Relaxed structures from a DFT study of Se on P's site at the coherent twin boundary on (111) in InP (F-43m); a rotation twin

They can include metastable forms, forms that only their symmetry keeps from distorting, and reference structures, such as a clean host or a free molecule. Many lattices were held, and may come from another functional. Learned potentials proposed many of the starting structures, and made any amorphous part.

A periodic cell with the fault and a point defect at one site (120 In, 119 P and 1 Se atoms, charge +1), relaxed in r2SCAN:
240
Lattice="12.6145 -7.283 0 0 14.566 0 0 0 34.3467" pbc="T T T"
P 6.308 -3.641 2.566
P 10.513 -3.641 2.566
P 0.001 0 2.566
P 4.205 0 2.566
P 8.41 0 2.566
P 2.103 3.642 2.566
P 6.308 3.642 2.566
P 10.513 3.642 2.566
P 0.001 7.284 2.566
P 4.206 7.283 2.566
P 8.411 7.283 2.566
P 2.103 10.925 2.566
In 8.411 -4.855 3.418
In 2.103 -1.213 3.418
In 6.308 -1.214 3.417
In 10.513 -1.213 3.417
In 0.001 2.428 3.418
In 4.206 2.428 3.418
In 8.41 2.428 3.417
In 2.103 6.07 3.417
In 6.308 6.069 3.417
In 10.513 6.07 3.418
In 0.001 9.711 3.418
In 4.206 9.711 3.417
P 8.41 -4.855 5.996
P 2.103 -1.214 5.997
P 6.308 -1.213 5.995
P 10.512 -1.213 5.995
P 0 2.428 5.997
P 4.205 2.428 5.996
P 8.41 2.428 5.995
P 2.103 6.069 5.995
P 6.307 6.069 5.995
P 10.512 6.069 5.996
P 0 9.711 5.996
P 4.205 9.71 5.995
In 10.513 -6.069 6.85
In 4.206 -2.428 6.848
In 8.41 -2.427 6.849
In 2.103 1.214 6.85
In 6.308 1.214 6.849
In 10.512 1.214 6.849
In 0.001 4.857 6.848
In 4.205 4.856 6.849
In 8.409 4.855 6.848
In 2.103 8.497 6.849
In 6.308 8.497 6.849
In 0.001 12.139 6.85
P 10.511 -6.069 9.439
P 4.209 -2.43 9.436
P 8.409 -2.426 9.436
P 2.103 1.214 9.439
P 6.308 1.213 9.436
P 10.511 1.213 9.436
P 0 4.86 9.435
P 4.204 4.856 9.436
P 8.405 4.853 9.436
P 2.103 8.496 9.436
P 6.306 8.496 9.436
P 0 12.137 9.439
In 8.406 -4.853 10.28
In 2.107 -1.217 10.273
In 6.308 -1.213 10.286
In 10.51 -1.213 10.286
In -0.001 2.434 10.273
In 4.208 2.429 10.28
In 8.409 2.426 10.286
In 2.104 6.07 10.286
In 6.305 6.07 10.286
In 10.507 6.066 10.273
In 0 9.707 10.28
In 4.204 9.709 10.286
P 8.401 -4.85 12.862
P 2.123 -1.226 12.865
P 6.309 -1.213 12.866
P 10.511 -1.212 12.867
P 4.214 2.433 12.862
P 8.409 2.427 12.866
P 0 2.453 12.865
P 2.103 6.071 12.867
P 6.306 6.069 12.866
P 10.491 6.058 12.865
P -0.001 9.7 12.862
P 4.205 9.71 12.866
In 0 0.001 13.559
In 6.3 -3.637 13.726
In 10.494 -3.637 13.716
In 4.217 0.013 13.715
In 8.409 0 13.722
In 2.12 3.646 13.715
In 6.314 3.646 13.726
In 10.517 3.625 13.715
In 0 7.275 13.726
In 4.205 7.283 13.722
In 8.397 7.296 13.715
In 2.097 10.907 13.715
P 6.31 -3.643 16.303
P 10.515 -3.621 16.296
Se 0 0 16.306
P 4.22 -0.014 16.295
P 8.409 0 16.299
P 6.304 3.639 16.303
P 10.491 3.634 16.295
P 2.098 3.662 16.295
P -0.001 7.286 16.303
P 4.204 7.283 16.3
P 8.393 7.269 16.295
P 2.122 10.917 16.295
In 10.38 -5.994 17.224
In 4.216 -2.435 17.184
In 8.401 -2.419 17.174
In 6.318 1.217 17.174
In 10.508 1.202 17.173
In 2.234 1.29 17.224
In 8.397 4.849 17.185
In -0.001 4.868 17.184
In 4.213 4.864 17.174
In 2.105 8.484 17.174
In 6.295 8.5 17.173
In -0.001 11.983 17.225
P 4.213 -2.432 19.749
P 8.412 -2.428 19.744
P 6.306 1.212 19.744
P 10.511 1.216 19.743
P 0 4.864 19.749
P 4.203 4.855 19.744
P 8.402 4.851 19.749
P 2.103 8.498 19.744
P 6.308 8.495 19.743
P 10.515 -6.071 19.767
P 2.099 1.212 19.767
P 0 12.142 19.767
In 8.399 -4.849 20.62
In 2.119 -1.224 20.618
In 6.312 -1.213 20.614
In 10.508 -1.21 20.614
In 0 2.446 20.618
In 4.215 2.434 20.62
In 8.408 2.422 20.614
In 2.106 6.073 20.614
In 6.302 6.07 20.613
In 10.495 6.06 20.618
In 0 9.698 20.62
In 4.206 9.705 20.614
P 8.41 -4.856 23.184
P 2.103 -1.214 23.182
P 6.309 -1.214 23.18
P 10.511 -1.213 23.18
P 0 2.428 23.182
P 4.205 2.427 23.184
P 8.409 2.426 23.18
P 2.103 6.07 23.18
P 6.306 6.069 23.18
P 10.511 6.069 23.182
P 0 9.711 23.184
P 4.206 9.709 23.18
In 6.306 -3.641 24.048
In 10.512 -3.639 24.049
In 0 0 24.047
In 4.207 -0.001 24.049
In 2.103 3.644 24.049
In 6.308 3.642 24.048
In 10.51 3.64 24.049
In 0 7.281 24.048
In 8.407 7.282 24.049
In 2.104 10.923 24.049
In 8.409 0 24.05
In 4.205 7.283 24.05
P 6.307 -3.642 26.623
P 10.512 -3.641 26.623
P 0 0 26.621
P 4.205 0 26.623
P 8.41 0 26.625
P 2.102 3.642 26.623
P 6.307 3.642 26.623
P 10.512 3.641 26.623
P 0 7.283 26.623
P 4.205 7.283 26.625
P 8.41 7.283 26.623
P 2.103 10.924 26.623
In 8.41 -4.855 27.482
In 2.103 -1.214 27.481
In 6.308 -1.214 27.482
In 10.513 -1.214 27.482
In 0 2.427 27.481
In 4.205 2.428 27.481
In 8.41 2.428 27.482
In 2.103 6.069 27.482
In 6.307 6.069 27.482
In 10.513 6.069 27.481
In 0 9.71 27.481
In 4.206 9.711 27.482
P 8.41 -4.855 30.052
P 2.103 -1.214 30.052
P 6.307 -1.214 30.053
P 10.512 -1.214 30.053
P 0 2.427 30.052
P 4.205 2.428 30.052
P 8.41 2.428 30.052
P 2.103 6.069 30.053
P 6.308 6.069 30.053
P 10.512 6.069 30.052
P 0 9.711 30.052
P 4.205 9.711 30.052
In 10.512 -6.069 30.909
In 4.205 -2.427 30.909
In 8.41 -2.428 30.909
In 2.103 1.214 30.909
In 6.308 1.214 30.909
In 10.512 1.214 30.909
In 0 4.855 30.909
In 4.205 4.855 30.909
In 8.41 4.856 30.909
In 2.103 8.497 30.909
In 6.308 8.497 30.909
In 0 12.138 30.909
P 10.513 -6.069 33.482
P 4.205 -2.427 33.483
P 8.41 -2.428 33.482
P 2.103 1.214 33.482
P 6.308 1.214 33.482
P 10.513 1.214 33.482
P 0.001 4.855 33.483
P 4.205 4.855 33.482
P 8.41 4.855 33.483
P 2.103 8.497 33.482
P 6.308 8.497 33.482
P 0.001 12.138 33.482
In 6.308 -3.641 34.337
In 10.513 -3.641 34.337
In 0.001 0 34.337
In 4.205 0 34.337
In 8.41 0 34.337
In 2.103 3.642 34.337
In 6.308 3.642 34.337
In 10.513 3.642 34.337
In 0.001 7.283 34.337
In 4.206 7.283 34.337
In 8.411 7.283 34.337
In 2.103 10.925 34.337
